Relaxed point defects in LiNbO3 (R-3)

Each is one defect in a periodic cell, named by the atoms that it adds and removes. Nearby atoms may have rearranged, and its site needn't be the most stable one. Unless it was free, the lattice is the bulk crystal's, which may come from another functional.

One interstitial S atom (Li16Nb16O48S, charge -2), loosely relaxed in r2SCAN:
81
Lattice="-5.209 -9.0223 0 -10.4181 0 0 -5.209 -3.0074 -9.4789" pbc="T T T"
O -11.934 -7.493 -9.367
Nb -10.503 -8.891 -9.271
Nb -15.594 -9.035 -9.174
Nb -7.91 -4.618 -9.191
Nb -13.099 -4.337 -9.107
O -9.575 -7.376 -8.48
O -14.636 -10.464 -8.372
O -9.423 -10.255 -8.377
O -17.341 -9.11 -8.407
O -14.884 -7.448 -8.395
O -6.789 -5.962 -8.394
O -7.063 -3.065 -8.447
O -12.065 -9.605 -8.257
O -14.826 -4.654 -8.344
O -9.566 -4.639 -8.296
O -12.444 -2.738 -8.302
O -12.01 -5.501 -8.105
Li -12.931 -7.488 -7.642
Li -7.833 -7.526 -7.516
Li -5.256 -2.877 -7.476
Li -10.417 -3.001 -7.395
Li -12.969 -10.571 -6.754
Li -18.269 -10.52 -6.823
Li -15.6 -6.028 -6.817
Li -10.341 -5.948 -6.718
O -11.374 -7.745 -5.968
O -13.659 -6.188 -5.967
O -11.032 -10.717 -5.89
O -16.315 -10.632 -5.875
O -13.866 -8.921 -5.912
O -8.642 -8.887 -5.902
O -16.604 -7.648 -5.906
O -8.511 -6.123 -5.918
O -8.857 -3.158 -5.945
O -14 -3.14 -5.9
O -6 -4.441 -5.787
O -11.184 -4.326 -5.845
Nb -12.986 -4.57 -5.213
Nb -15.591 -9.05 -5.121
Nb -10.371 -9.141 -5.126
Nb -7.795 -4.505 -5.117
Nb -12.928 -7.582 -4.512
Nb -7.805 -7.554 -4.471
Nb -10.397 -3.044 -4.404
Nb -5.15 -3.14 -4.323
O -7.07 -2.961 -3.946
O -12.145 -6.039 -3.784
O -11.93 -8.98 -3.678
O -14.653 -7.753 -3.69
O -9.509 -7.776 -3.657
O -7.118 -5.975 -3.73
O -14.305 -4.585 -3.745
O -4.431 -1.509 -3.662
O -6.737 -8.916 -3.649
O -9.331 -4.419 -3.619
O -12.102 -3.214 -3.646
O -9.7 -1.423 -3.642
Li -5.1 -6.313 -2.789
Li -10.408 -6.072 -2.717
Li -7.796 -1.539 -2.736
Li -2.615 -1.492 -2.677
Li -15.615 -9.144 -2.123
Li -13.136 -4.378 -2.08
S -5.834 -4.135 -2.136
Li -10.434 -8.991 -2.005
Li -8.097 -4.501 -1.685
O -6.126 -7.209 -1.233
O -14.088 -6.048 -1.196
O -11.043 -4.577 -1.172
O -11.456 -1.647 -1.199
O -8.504 -9.134 -1.129
O -13.805 -8.984 -1.103
O -11.343 -7.29 -1.141
O -8.855 -6.203 -1.119
O -3.566 -2.754 -1.103
O -8.705 -2.706 -1.094
O -6.292 -1.395 -0.98
Nb -7.761 -7.58 -0.282
Nb -13.082 -7.392 -0.327
Nb -10.441 -2.976 -0.332
Nb -5.404 -2.938 -0.178

One interstitial S atom (Li16Nb16O48S, charge +2), loosely relaxed in r2SCAN:
81
Lattice="-5.209 -9.0223 0 -10.4181 0 0 -5.209 -3.0074 -9.4789" pbc="T T T"
Nb -10.486 -9.106 -9.063
Nb -15.686 -8.986 -9.144
Nb -7.825 -4.498 -9.13
Nb -13.09 -4.447 -9.1
O -9.826 -7.416 -8.464
O -14.678 -10.406 -8.376
O -17.43 -9.173 -8.398
O -14.961 -7.418 -8.351
O -9.594 -4.629 -8.37
O -7.161 -2.874 -8.373
O -12.362 -2.83 -8.397
O -9.463 -10.441 -8.298
O -12.224 -9.218 -8.319
O -6.808 -5.869 -8.308
O -12.029 -5.78 -8.289
O -14.797 -4.663 -8.304
Li -5.321 -3.015 -7.651
Li -13.042 -7.502 -7.469
Li -7.856 -7.513 -7.491
Li -10.453 -2.975 -7.458
Li -18.134 -10.5 -6.875
Li -12.993 -10.541 -6.798
Li -15.59 -6.045 -6.78
Li -10.413 -6.014 -6.803
O -13.823 -3.091 -5.979
O -16.21 -10.677 -5.881
O -11.102 -10.622 -5.919
O -13.861 -8.82 -5.896
O -8.713 -8.843 -5.932
O -16.639 -7.7 -5.902
O -11.433 -7.607 -5.902
O -13.654 -6.085 -5.873
O -8.483 -6.122 -5.936
O -11.107 -4.351 -5.862
O -6.017 -4.333 -5.828
O -8.646 -3.121 -5.756
Nb -15.577 -9.062 -5.12
Nb -10.438 -8.995 -5.107
Nb -7.748 -4.657 -5.058
Nb -12.809 -4.576 -5.088
Nb -4.89 -2.961 -4.756
Nb -7.802 -7.664 -4.466
Nb -13.02 -7.532 -4.444
Nb -10.255 -3.006 -4.387
O -11.985 -8.93 -3.66
O -9.54 -7.759 -3.668
O -7.102 -6.09 -3.69
O -12.242 -5.957 -3.663
O -3.945 -4.282 -3.745
O -4.472 -1.436 -3.715
O -6.751 -8.999 -3.645
O -14.721 -7.762 -3.649
O -9.232 -4.42 -3.579
O -11.982 -3.225 -3.636
O -9.636 -1.403 -3.607
O -6.546 -3.48 -3.323
Li -5.354 -6.571 -2.703
Li -10.43 -6.121 -2.697
Li -2.606 -1.551 -2.664
Li -7.816 -1.327 -2.574
S -5.692 -4.303 -2.247
Li -15.619 -9.199 -2.068
Li -10.413 -9.009 -2.082
Li -12.985 -4.401 -2.043
Li -8.353 -4.474 -1.845
O -11.38 -7.277 -1.184
O -13.791 -9.061 -1.12
O -8.552 -9.078 -1.138
O -6.157 -7.255 -1.09
O -14.195 -6.087 -1.098
O -8.971 -6.145 -1.145
O -11.131 -4.542 -1.117
O -8.768 -2.717 -1.094
O -3.437 -2.738 -1.062
O -11.47 -1.555 -1.081
O -6.286 -1.533 -1.105
O -6.571 -4.432 -0.917
Nb -13.068 -7.47 -0.383
Nb -7.91 -7.506 -0.33
Nb -10.471 -2.967 -0.285
Nb -5.231 -2.86 -0.277

One interstitial S atom (Li16Nb16O48S, charge +4), loosely relaxed in r2SCAN:
81
Lattice="-5.209 -9.0223 0 -10.4181 0 0 -5.209 -3.0074 -9.4789" pbc="T T T"
Nb -10.087 -9.025 -9.325
Nb -12.984 -4.543 -9.176
Nb -15.52 -8.986 -9.149
Nb -7.758 -4.591 -9.127
O -14.498 -10.434 -8.396
O -9.259 -10.429 -8.38
O -9.648 -7.449 -8.378
O -11.931 -5.907 -8.366
O -14.687 -4.731 -8.366
O -9.506 -4.731 -8.375
O -12.241 -2.952 -8.367
O -7.048 -2.977 -8.412
O -17.226 -9.243 -8.346
O -14.875 -7.406 -8.333
O -6.731 -5.957 -8.34
O -11.927 -9.3 -8.205
Li -5.139 -3.103 -7.575
Li -7.758 -7.6 -7.456
Li -13.154 -7.124 -7.496
Li -10.5 -3.26 -7.479
Li -10.194 -5.92 -6.939
Li -18.252 -10.56 -6.802
Li -15.685 -6.069 -6.81
S -12.074 -9.676 -6.721
Li -14.32 -10.422 -6.595
O -10.891 -10.506 -6.2
O -11.661 -8.261 -6.099
O -13.651 -6.21 -5.855
O -11.225 -4.363 -5.886
O -6.058 -4.289 -5.891
O -8.932 -3.057 -5.853
O -16.345 -10.593 -5.805
O -8.768 -8.701 -5.798
O -16.756 -7.546 -5.774
O -8.536 -5.966 -5.805
O -13.993 -3.214 -5.835
O -14.213 -8.733 -5.739
Nb -12.885 -4.628 -5.093
Nb -7.821 -4.338 -5.065
Nb -15.883 -9.017 -4.859
Nb -10.213 -9.003 -4.652
Nb -5.082 -3.247 -4.463
Nb -7.804 -7.281 -4.419
Nb -13.219 -7.598 -4.337
Nb -10.44 -3.005 -4.335
O -12.057 -8.979 -3.68
O -12.281 -6.046 -3.693
O -6.86 -3.069 -3.741
O -4.42 -1.515 -3.711
O -9.605 -7.582 -3.555
O -7.085 -5.774 -3.589
O -4.191 -4.572 -3.59
O -9.325 -4.329 -3.58
O -12.161 -3.324 -3.601
O -6.958 -8.78 -3.525
O -9.859 -1.398 -3.511
O -14.835 -7.701 -3.429
Li -5.309 -6.027 -2.688
Li -7.743 -1.544 -2.669
Li -10.442 -5.964 -2.626
Li -2.562 -1.541 -2.599
Li -12.922 -4.492 -2.011
Li -7.783 -4.544 -1.969
Li -15.532 -9.019 -1.869
Li -10.376 -9.051 -1.67
O -8.489 -9.142 -1.164
O -6.191 -1.621 -1.154
O -13.622 -9.108 -1.122
O -11.158 -7.353 -1.127
O -13.846 -6.105 -1.128
O -8.707 -6.119 -1.069
O -11.016 -4.627 -1.128
O -5.849 -4.627 -1.127
O -8.637 -2.813 -1.134
O -3.443 -2.824 -1.138
O -11.423 -1.643 -1.122
O -6.014 -7.31 -1.042
Nb -7.775 -7.625 -0.359
Nb -5.174 -3.014 -0.366
Nb -12.826 -7.595 -0.301
Nb -10.364 -3.009 -0.349

One interstitial S atom (Li16Nb16O48S, charge +6), loosely relaxed in r2SCAN:
81
Lattice="-5.209 -9.0223 0 -10.4181 0 0 -5.209 -3.0074 -9.4789" pbc="T T T"
Nb -10.22 -9.002 -9.307
Nb -7.83 -4.587 -9.175
Nb -13.053 -4.492 -9.18
Nb -15.599 -8.975 -9.094
O -7.16 -2.908 -8.461
O -14.571 -10.461 -8.431
O -9.744 -7.422 -8.373
O -11.975 -5.832 -8.356
O -9.552 -4.677 -8.388
O -9.421 -10.392 -8.328
O -17.329 -9.214 -8.32
O -14.964 -7.399 -8.292
O -6.802 -5.915 -8.339
O -14.733 -4.755 -8.329
O -12.357 -2.904 -8.322
O -12.147 -9.01 -8.007
Li -7.874 -7.558 -7.649
Li -13.296 -6.928 -7.58
Li -5.223 -3.068 -7.603
Li -10.616 -3.133 -7.449
Li -13.495 -11.181 -7.133
Li -15.774 -6.003 -6.883
Li -10.24 -5.91 -6.942
Li -18.294 -10.503 -6.805
S -12.11 -9.121 -6.552
O -11.346 -10.288 -6.101
O -13.482 -9.121 -6.016
O -11.427 -7.908 -5.973
O -8.413 -6.07 -5.897
O -11.241 -4.382 -5.873
O -6.075 -4.213 -5.888
O -16.27 -10.65 -5.829
O -8.71 -8.81 -5.822
O -16.455 -7.63 -5.796
O -13.553 -6.284 -5.755
O -14.052 -3.207 -5.818
O -8.927 -3.207 -5.845
Nb -12.919 -4.559 -5.093
Nb -7.789 -4.426 -5.003
Nb -15.737 -9.173 -4.831
Nb -7.63 -7.361 -4.647
Nb -10.073 -9.019 -4.537
Nb -5.121 -3.276 -4.382
Nb -10.396 -3.088 -4.358
Nb -12.988 -7.445 -4.207
O -6.802 -8.988 -3.695
O -6.886 -3.169 -3.654
O -4.371 -1.59 -3.666
O -11.884 -8.912 -3.612
O -14.684 -7.795 -3.56
O -7.026 -5.91 -3.644
O -4.19 -4.618 -3.585
O -9.321 -4.435 -3.577
O -12.153 -3.298 -3.644
O -9.642 -1.491 -3.606
O -9.358 -7.631 -3.531
O -12.235 -5.923 -3.505
Li -5.277 -6.079 -2.675
Li -7.764 -1.559 -2.654
Li -2.546 -1.595 -2.62
Li -10.295 -5.957 -2.538
Li -12.938 -4.518 -1.97
Li -7.826 -4.513 -1.91
Li -15.586 -9.03 -1.751
Li -10.526 -9.029 -1.631
O -8.562 -9.146 -1.28
O -6.27 -1.602 -1.152
O -13.701 -9.069 -1.105
O -11.27 -7.33 -1.098
O -13.987 -6.092 -1.099
O -8.826 -6.071 -1.07
O -11.086 -4.619 -1.08
O -5.945 -4.589 -1.115
O -8.693 -2.801 -1.122
O -3.497 -2.823 -1.127
O -11.453 -1.625 -1.141
O -6.129 -7.276 -1.018
Nb -7.922 -7.632 -0.456
Nb -5.25 -2.991 -0.358
Nb -12.925 -7.558 -0.251
Nb -10.411 -3.001 -0.345

One interstitial S atom (Li16Nb16O48S, charge -1, atomic moments summing to 0.9 μB), loosely relaxed in r2SCAN:
81
Lattice="-5.209 -9.0223 0 -10.4181 0 0 -5.209 -3.0074 -9.4789" pbc="T T T"
Nb -12.938 -4.551 -9.159
Nb -15.614 -8.983 -9.138
Nb -10.359 -9.046 -9.128
Nb -7.795 -4.48 -9.127
O -9.672 -7.443 -8.389
O -9.527 -4.648 -8.376
O -7.08 -2.867 -8.362
O -14.578 -10.383 -8.348
O -9.393 -10.428 -8.295
O -17.315 -9.205 -8.33
O -12.097 -9.218 -8.322
O -14.89 -7.419 -8.344
O -11.947 -5.888 -8.29
O -6.741 -5.852 -8.298
O -14.695 -4.704 -8.344
O -12.323 -2.932 -8.323
Li -12.973 -7.528 -7.454
Li -7.784 -7.465 -7.466
Li -10.407 -2.995 -7.43
Li -5.166 -2.992 -7.379
Li -18.254 -10.513 -6.79
Li -13.01 -10.513 -6.804
Li -15.592 -5.983 -6.786
Li -10.426 -5.974 -6.801
O -8.873 -3.127 -5.951
O -16.322 -10.557 -5.88
O -8.733 -8.857 -5.882
O -13.902 -8.79 -5.893
O -16.66 -7.586 -5.903
O -11.445 -7.633 -5.886
O -13.693 -6.056 -5.879
O -8.539 -6.096 -5.914
O -11.264 -4.263 -5.906
O -14.077 -3.055 -5.861
O -11.16 -10.645 -5.843
O -6.033 -4.374 -5.763
Nb -10.469 -9.071 -5.089
Nb -15.623 -8.967 -5.112
Nb -7.828 -4.475 -5.101
Nb -12.996 -4.434 -5.149
Nb -7.902 -7.522 -4.493
Nb -12.99 -7.46 -4.432
Nb -10.382 -2.957 -4.438
Nb -5.253 -3.035 -4.298
O -7.155 -3.027 -3.803
O -14.716 -7.694 -3.65
O -12.234 -5.907 -3.672
O -7.253 -5.934 -3.657
O -9.43 -4.407 -3.653
O -12.083 -3.113 -3.659
O -12.01 -8.892 -3.638
O -6.764 -8.806 -3.631
O -9.577 -7.726 -3.635
O -3.892 -4.316 -3.626
O -9.71 -1.365 -3.64
O -4.545 -1.405 -3.606
Li -5.631 -6.674 -2.838
Li -10.433 -6.055 -2.713
Li -7.808 -1.46 -2.717
Li -2.607 -1.483 -2.656
S -5.311 -4.467 -2.23
Li -10.405 -9.015 -2.05
Li -15.519 -9.167 -2.044
Li -8.134 -4.471 -2.037
Li -12.902 -4.445 -2.047
O -13.725 -9.091 -1.117
O -8.491 -9.041 -1.115
O -11.266 -7.332 -1.118
O -6.064 -7.286 -1.113
O -8.869 -6.119 -1.13
O -11.097 -4.552 -1.089
O -8.722 -2.767 -1.138
O -3.317 -2.695 -1.094
O -6.264 -1.572 -1.129
O -11.378 -1.531 -1.091
O -13.956 -6.152 -1.026
O -6.486 -4.468 -0.941
Nb -12.964 -7.563 -0.302
Nb -7.803 -7.475 -0.309
Nb -5.123 -2.987 -0.328
Nb -10.408 -2.944 -0.287

One interstitial S atom (Li16Nb16O48S, charge +1, atomic moments summing to 0.8 μB), loosely relaxed in r2SCAN:
81
Lattice="-5.209 -9.0223 0 -10.4181 0 0 -5.209 -3.0074 -9.4789" pbc="T T T"
Nb -15.625 -8.993 -9.143
Nb -13.003 -4.499 -9.134
Nb -7.75 -4.499 -9.134
Nb -10.398 -9.133 -9.012
O -14.606 -10.404 -8.356
O -17.339 -9.197 -8.36
O -14.903 -7.419 -8.358
O -9.718 -7.44 -8.436
O -9.518 -4.665 -8.372
O -12.305 -2.889 -8.374
O -9.374 -10.479 -8.257
O -12.14 -9.244 -8.264
O -6.744 -5.89 -8.33
O -11.953 -5.821 -8.293
O -14.715 -4.698 -8.336
O -7.103 -2.89 -8.346
Li -7.798 -7.485 -7.488
Li -12.997 -7.502 -7.446
Li -10.404 -2.985 -7.423
Li -5.178 -3.038 -7.448
Li -18.219 -10.507 -6.806
Li -13.025 -10.507 -6.795
Li -15.603 -5.998 -6.78
Li -10.436 -5.956 -6.783
O -16.304 -10.586 -5.871
O -11.101 -10.577 -5.901
O -13.898 -8.782 -5.881
O -8.727 -8.812 -5.909
O -16.655 -7.618 -5.897
O -11.454 -7.562 -5.895
O -13.708 -6.052 -5.862
O -8.519 -6.085 -5.941
O -11.254 -4.271 -5.893
O -6.067 -4.329 -5.872
O -14.036 -3.073 -5.928
O -8.814 -3.094 -5.877
Nb -15.611 -9 -5.104
Nb -10.461 -8.952 -5.097
Nb -7.804 -4.523 -5.124
Nb -12.979 -4.444 -5.13
Nb -7.856 -7.548 -4.497
Nb -5.202 -2.902 -4.506
Nb -13.029 -7.45 -4.42
Nb -10.373 -2.978 -4.417
O -12.003 -8.875 -3.659
O -9.566 -7.694 -3.66
O -7.207 -5.949 -3.681
O -4.049 -4.244 -3.683
O -6.943 -3.124 -3.704
O -4.518 -1.365 -3.651
O -6.756 -8.824 -3.608
O -14.725 -7.72 -3.621
O -12.316 -5.877 -3.636
O -9.377 -4.4 -3.637
O -12.096 -3.152 -3.647
O -9.698 -1.387 -3.625
Li -5.65 -6.743 -2.797
Li -10.446 -6.034 -2.724
Li -7.782 -1.466 -2.719
Li -2.607 -1.498 -2.663
Li -10.379 -8.976 -2.071
S -5.392 -4.514 -2.128
Li -12.897 -4.421 -2.069
Li -15.511 -9.201 -2.033
Li -8.156 -4.502 -2.021
O -11.293 -7.299 -1.155
O -13.703 -9.094 -1.123
O -8.484 -9.064 -1.121
O -8.869 -6.127 -1.126
O -11.083 -4.562 -1.121
O -8.685 -2.771 -1.123
O -3.368 -2.71 -1.091
O -11.387 -1.56 -1.085
O -6.205 -1.594 -1.117
O -6.069 -7.286 -1.037
O -14.058 -6.117 -1.004
O -6.427 -4.53 -0.826
Nb -12.977 -7.521 -0.336
Nb -7.843 -7.5 -0.296
Nb -10.39 -2.985 -0.308
Nb -5.147 -2.913 -0.28

One interstitial S atom (Li16Nb16O48S, charge +3, atomic moments summing to 0.8 μB), loosely relaxed in r2SCAN:
81
Lattice="-5.209 -9.0223 0 -10.4181 0 0 -5.209 -3.0074 -9.4789" pbc="T T T"
Nb -7.75 -4.44 -9.165
Nb -10.48 -9.112 -9.078
Nb -15.71 -8.995 -9.145
Nb -13.108 -4.446 -9.105
O -9.852 -7.411 -8.457
O -14.675 -10.401 -8.386
O -17.444 -9.178 -8.397
O -12.235 -9.204 -8.352
O -14.978 -7.421 -8.356
O -7.134 -2.863 -8.36
O -12.369 -2.833 -8.409
O -9.462 -10.439 -8.303
O -6.825 -5.858 -8.322
O -12.041 -5.773 -8.256
O -14.814 -4.666 -8.308
O -9.554 -4.569 -8.319
Li -5.302 -3.009 -7.654
Li -13.047 -7.512 -7.454
Li -7.846 -7.514 -7.477
Li -10.461 -2.934 -7.428
Li -18.127 -10.489 -6.872
Li -12.985 -10.529 -6.791
Li -15.574 -6.038 -6.756
Li -10.421 -6.053 -6.693
O -8.495 -6.125 -5.954
O -13.797 -3.098 -5.995
O -16.215 -10.674 -5.875
O -11.084 -10.615 -5.934
O -13.85 -8.825 -5.903
O -8.69 -8.832 -5.92
O -16.629 -7.696 -5.896
O -11.424 -7.622 -5.891
O -13.652 -6.101 -5.869
O -11.104 -4.358 -5.858
O -6.024 -4.325 -5.819
O -8.653 -3.106 -5.771
Nb -15.561 -9.059 -5.123
Nb -10.414 -9.005 -5.093
Nb -7.777 -4.655 -5.097
Nb -12.804 -4.602 -5.082
Nb -4.862 -2.962 -4.801
Nb -7.781 -7.661 -4.456
Nb -13.002 -7.55 -4.442
Nb -10.27 -3 -4.39
O -3.97 -4.305 -3.766
O -9.52 -7.758 -3.662
O -7.072 -6.059 -3.702
O -12.243 -5.966 -3.656
O -4.458 -1.453 -3.721
O -6.735 -8.982 -3.625
O -11.963 -8.938 -3.65
O -14.699 -7.787 -3.648
O -9.221 -4.419 -3.605
O -11.99 -3.234 -3.631
O -9.638 -1.406 -3.608
O -6.548 -3.445 -3.299
Li -5.348 -6.629 -2.717
Li -10.433 -6.14 -2.711
Li -2.605 -1.553 -2.705
Li -7.819 -1.306 -2.575
S -5.768 -4.299 -2.295
Li -15.615 -9.227 -2.08
Li -10.409 -9.037 -2.083
Li -12.996 -4.444 -2.06
Li -8.42 -4.457 -1.866
O -11.383 -7.28 -1.18
O -8.98 -6.133 -1.163
O -13.792 -9.074 -1.126
O -8.54 -9.074 -1.123
O -6.161 -7.246 -1.099
O -14.209 -6.089 -1.104
O -11.138 -4.555 -1.125
O -3.525 -2.767 -1.051
O -8.785 -2.718 -1.094
O -11.492 -1.577 -1.099
O -6.282 -1.568 -1.083
O -6.576 -4.417 -1
Nb -13.073 -7.479 -0.392
Nb -7.921 -7.465 -0.341
Nb -10.471 -3.001 -0.277
Nb -5.179 -2.752 -0.096

One interstitial S atom (Li16Nb16O48S, charge +5, atomic moments summing to 0.9 μB), loosely relaxed in r2SCAN:
81
Lattice="-5.209 -9.0223 0 -10.4181 0 0 -5.209 -3.0074 -9.4789" pbc="T T T"
Nb -10.118 -9.033 -9.347
Nb -15.548 -8.984 -9.155
Nb -13.012 -4.547 -9.185
Nb -7.779 -4.596 -9.134
O -14.552 -10.47 -8.429
O -9.326 -10.428 -8.363
O -9.696 -7.46 -8.376
O -11.953 -5.895 -8.362
O -14.705 -4.75 -8.352
O -9.523 -4.74 -8.381
O -12.277 -2.953 -8.356
O -7.089 -2.968 -8.428
O -17.26 -9.246 -8.349
O -14.909 -7.419 -8.326
O -6.75 -5.955 -8.34
O -12.052 -9.204 -8.144
Li -5.183 -3.103 -7.598
Li -7.77 -7.619 -7.508
Li -13.225 -7.04 -7.513
Li -10.528 -3.293 -7.522
Li -10.191 -5.96 -6.942
Li -18.253 -10.563 -6.803
Li -15.695 -6.039 -6.832
Li -14.374 -10.491 -6.65
S -12.06 -9.433 -6.674
O -11.071 -10.438 -6.179
O -11.566 -8.114 -6.087
O -11.206 -4.348 -5.895
O -6.029 -4.271 -5.885
O -8.897 -3.068 -5.852
O -16.28 -10.583 -5.827
O -14.02 -8.829 -5.773
O -8.774 -8.737 -5.791
O -16.664 -7.575 -5.794
O -13.641 -6.211 -5.814
O -8.487 -5.988 -5.827
O -14.001 -3.19 -5.812
Nb -12.865 -4.593 -5.106
Nb -7.785 -4.339 -5.068
Nb -15.813 -9.041 -4.855
Nb -10.159 -9.009 -4.56
Nb -7.742 -7.287 -4.485
Nb -5.076 -3.268 -4.42
Nb -13.156 -7.536 -4.306
Nb -10.402 -3.013 -4.334
O -12.012 -8.961 -3.689
O -12.22 -6.011 -3.675
O -6.854 -3.099 -3.716
O -4.393 -1.543 -3.667
O -6.894 -8.843 -3.597
O -7.053 -5.809 -3.604
O -4.164 -4.59 -3.572
O -9.302 -4.351 -3.592
O -12.142 -3.311 -3.624
O -14.798 -7.694 -3.469
O -9.511 -7.593 -3.516
O -9.805 -1.409 -3.518
Li -5.3 -6.026 -2.693
Li -7.735 -1.547 -2.665
Li -10.401 -5.964 -2.611
Li -2.541 -1.554 -2.598
Li -7.793 -4.56 -1.958
Li -12.926 -4.491 -2.005
Li -15.539 -9.042 -1.845
Li -10.41 -9.064 -1.606
O -8.508 -9.154 -1.206
O -6.213 -1.629 -1.151
O -13.648 -9.108 -1.124
O -11.204 -7.356 -1.139
O -13.88 -6.111 -1.121
O -8.742 -6.118 -1.069
O -11.037 -4.631 -1.129
O -5.876 -4.627 -1.137
O -8.658 -2.818 -1.133
O -3.456 -2.838 -1.133
O -11.434 -1.646 -1.127
O -6.057 -7.311 -1.022
Nb -7.829 -7.65 -0.372
Nb -5.194 -3.025 -0.364
Nb -12.849 -7.61 -0.281
Nb -10.381 -3.013 -0.349

One interstitial S atom (Li16Nb16O48S, charge +6), loosely relaxed in HSE06:
81
Lattice="-5.209 -9.0223 0 -10.4181 0 0 -5.209 -3.0074 -9.4789" pbc="T T T"
Nb -10.216 -9.002 -9.308
Nb -7.833 -4.595 -9.187
Nb -13.052 -4.495 -9.195
Nb -15.598 -8.975 -9.105
O -7.18 -2.919 -8.471
O -14.564 -10.449 -8.433
O -9.746 -7.425 -8.383
O -6.799 -5.904 -8.352
O -11.974 -5.82 -8.369
O -9.545 -4.689 -8.399
O -9.416 -10.387 -8.338
O -17.314 -9.224 -8.328
O -14.97 -7.404 -8.303
O -14.722 -4.766 -8.342
O -12.368 -2.912 -8.335
O -12.129 -9.009 -8.001
Li -7.865 -7.561 -7.664
Li -13.302 -6.913 -7.592
Li -5.224 -3.078 -7.627
Li -10.617 -3.131 -7.464
Li -13.491 -11.183 -7.128
Li -15.778 -6.008 -6.878
Li -10.234 -5.902 -6.944
Li -18.295 -10.506 -6.797
S -12.107 -9.106 -6.551
O -11.352 -10.267 -6.088
O -13.472 -9.095 -6.018
O -11.418 -7.905 -5.975
O -8.403 -6.064 -5.885
O -11.249 -4.367 -5.866
O -6.082 -4.21 -5.877
O -16.265 -10.642 -5.814
O -8.718 -8.802 -5.813
O -16.474 -7.641 -5.788
O -13.527 -6.269 -5.754
O -14.05 -3.228 -5.802
O -8.919 -3.216 -5.839
Nb -12.908 -4.553 -5.072
Nb -7.788 -4.428 -4.992
Nb -15.759 -9.165 -4.816
Nb -7.638 -7.362 -4.651
Nb -10.075 -9.018 -4.539
Nb -5.116 -3.288 -4.391
Nb -10.388 -3.086 -4.374
Nb -12.992 -7.437 -4.226
O -6.81 -8.981 -3.692
O -7.038 -5.919 -3.654
O -6.873 -3.192 -3.657
O -4.394 -1.595 -3.695
O -11.88 -8.882 -3.635
O -14.675 -7.803 -3.586
O -4.187 -4.61 -3.587
O -9.317 -4.418 -3.589
O -12.13 -3.305 -3.647
O -9.661 -1.491 -3.616
O -9.35 -7.642 -3.539
O -12.252 -5.925 -3.512
Li -5.282 -6.082 -2.678
Li -7.761 -1.561 -2.669
Li -2.554 -1.604 -2.625
Li -10.296 -5.956 -2.546
Li -12.933 -4.517 -1.953
Li -7.825 -4.521 -1.891
Li -15.586 -9.026 -1.733
Li -10.531 -9.036 -1.615
O -8.558 -9.147 -1.266
O -13.687 -9.065 -1.095
O -11.277 -7.329 -1.081
O -13.988 -6.101 -1.081
O -8.835 -6.091 -1.063
O -11.069 -4.618 -1.069
O -5.929 -4.587 -1.105
O -8.707 -2.793 -1.114
O -3.51 -2.817 -1.119
O -11.457 -1.641 -1.127
O -6.273 -1.618 -1.146
O -6.146 -7.263 -0.984
Nb -7.931 -7.639 -0.442
Nb -10.412 -3.003 -0.334
Nb -5.252 -2.995 -0.348
Nb -12.922 -7.558 -0.239

One interstitial S atom (Li16Nb16O48S, charge +5, atomic moments summing to 0.9 μB), loosely relaxed in HSE06:
81
Lattice="-5.209 -9.0223 0 -10.4181 0 0 -5.209 -3.0074 -9.4789" pbc="T T T"
Nb -10.118 -9.029 -9.351
Nb -15.551 -8.987 -9.166
Nb -7.78 -4.6 -9.155
Nb -13.012 -4.547 -9.202
O -14.548 -10.457 -8.426
O -9.324 -10.417 -8.369
O -17.247 -9.259 -8.353
O -9.701 -7.464 -8.388
O -11.952 -5.878 -8.373
O -6.748 -5.94 -8.356
O -14.695 -4.756 -8.367
O -9.514 -4.747 -8.393
O -12.29 -2.958 -8.366
O -7.108 -2.977 -8.44
O -14.921 -7.425 -8.338
O -12.039 -9.204 -8.122
Li -5.191 -3.106 -7.611
Li -7.765 -7.618 -7.529
Li -13.234 -7.025 -7.53
Li -10.532 -3.298 -7.533
Li -10.178 -5.95 -6.944
Li -18.256 -10.568 -6.794
Li -15.7 -6.037 -6.833
S -12.048 -9.407 -6.658
Li -14.366 -10.501 -6.641
O -11.084 -10.419 -6.166
O -11.555 -8.096 -6.086
O -11.221 -4.34 -5.887
O -6.036 -4.268 -5.871
O -16.264 -10.579 -5.818
O -14.003 -8.833 -5.761
O -8.781 -8.73 -5.784
O -16.662 -7.588 -5.791
O -13.623 -6.21 -5.815
O -8.472 -5.992 -5.818
O -14.004 -3.213 -5.798
O -8.894 -3.085 -5.84
Nb -12.863 -4.597 -5.086
Nb -7.788 -4.35 -5.048
Nb -15.802 -9.042 -4.854
Nb -10.156 -9 -4.563
Nb -7.735 -7.299 -4.494
Nb -5.075 -3.277 -4.425
Nb -10.399 -3.014 -4.35
Nb -13.159 -7.531 -4.319
O -11.998 -8.931 -3.713
O -12.238 -6.011 -3.679
O -6.846 -3.117 -3.72
O -4.409 -1.541 -3.702
O -6.879 -8.837 -3.611
O -7.066 -5.824 -3.611
O -4.165 -4.587 -3.576
O -9.303 -4.335 -3.601
O -12.126 -3.322 -3.631
O -14.788 -7.704 -3.483
O -9.495 -7.602 -3.52
O -9.819 -1.416 -3.53
Li -5.305 -6.035 -2.693
Li -7.729 -1.541 -2.68
Li -10.403 -5.965 -2.616
Li -2.545 -1.554 -2.61
Li -12.925 -4.487 -1.991
Li -7.796 -4.566 -1.942
Li -15.542 -9.04 -1.828
Li -10.418 -9.065 -1.589
O -8.504 -9.149 -1.199
O -13.636 -9.101 -1.116
O -11.219 -7.353 -1.122
O -13.887 -6.116 -1.11
O -8.752 -6.134 -1.056
O -11.023 -4.628 -1.119
O -5.863 -4.622 -1.129
O -8.671 -2.807 -1.127
O -3.476 -2.827 -1.129
O -11.438 -1.664 -1.122
O -6.217 -1.642 -1.144
O -6.072 -7.294 -0.985
Nb -7.84 -7.654 -0.356
Nb -5.198 -3.025 -0.354
Nb -12.855 -7.607 -0.266
Nb -10.382 -3.015 -0.339
